Relaxed point defects in RbBiPb2Se4 (R-3m)

Each is one defect in a periodic cell, named by the atoms that it adds and removes. Nearby atoms may have rearranged, and its site needn't be the most stable one. Unless it was free, the lattice is the bulk crystal's, which may come from another functional.

One Pb vacancy (Bi8Pb15Rb8Se32), relaxed in r2SCAN+rVV10:
63
Lattice="-2.1441 11.1413 0 10.7207 3.7138 0 -2.1441 -16.093 -15.4067" pbc="T T T"
Rb 4.312 -12.324 -15.389
Rb 2.157 -8.85 -15.231
Se 8.539 -9.903 -13.113
Se -2.133 -6.168 -13.102
Se 2.167 -6.219 -13.076
Se 6.451 -6.165 -13.124
Se -0.007 -2.485 -13.09
Se 4.286 -2.525 -13.076
Se -0.017 -9.945 -13.025
Se 4.322 -9.913 -12.999
Pb -2.151 -3.697 -11.573
Pb 6.441 -3.716 -11.568
Pb 8.54 -7.458 -11.531
Pb 0.009 -7.433 -11.516
Pb 4.316 -7.404 -11.513
Pb 2.141 -3.735 -11.532
Pb 0.008 -0.025 -11.487
Pb 4.305 -0.026 -11.491
Se 4.314 2.426 -9.361
Se -0.044 -4.962 -9.336
Se 8.645 -4.961 -9.317
Se 4.276 -4.935 -9.348
Se 2.177 -1.27 -9.332
Se 6.415 -1.284 -9.3
Se -2.158 -1.223 -9.329
Se -0.009 2.455 -9.345
Bi 2.15 -6.246 -7.705
Bi 4.337 -2.44 -7.726
Bi 2.221 1.171 -7.685
Bi -2.184 1.274 -7.746
Bi 6.418 1.294 -7.697
Bi 4.245 4.98 -7.683
Bi -0.052 -2.532 -7.645
Bi 8.608 -2.442 -7.646
Se 6.425 -3.782 -6.094
Se 4.307 -0.014 -6.082
Se 8.578 0.016 -6.052
Se -2.128 3.702 -6.054
Se 2.151 3.739 -6.077
Se 6.417 3.726 -6.066
Se 2.003 -3.808 -5.972
Se 0.156 -0.061 -5.962
Pb 2.119 -1.129 -4.033
Pb -2.112 6.304 -3.994
Pb -0.009 2.547 -3.854
Pb 2.29 6.243 -3.899
Pb 6.291 6.23 -3.89
Pb 4.392 2.374 -3.848
Pb 8.478 2.515 -3.819
Se 3.126 8.759 -2.551
Se 5.537 8.74 -2.535
Se 4.267 4.882 -2.364
Se -2.08 8.685 -2.394
Se 2.136 1.195 -2.348
Se 6.468 1.38 -2.27
Se -0.012 5.055 -2.35
Se 8.553 5.08 -2.336
Rb 2.236 11.118 -0.073
Rb 6.404 11.111 -0.094
Rb 2.105 3.679 -0.028
Rb 10.671 3.707 -0.027
Rb 0.144 7.504 -0.047
Rb 8.474 7.515 -0.041
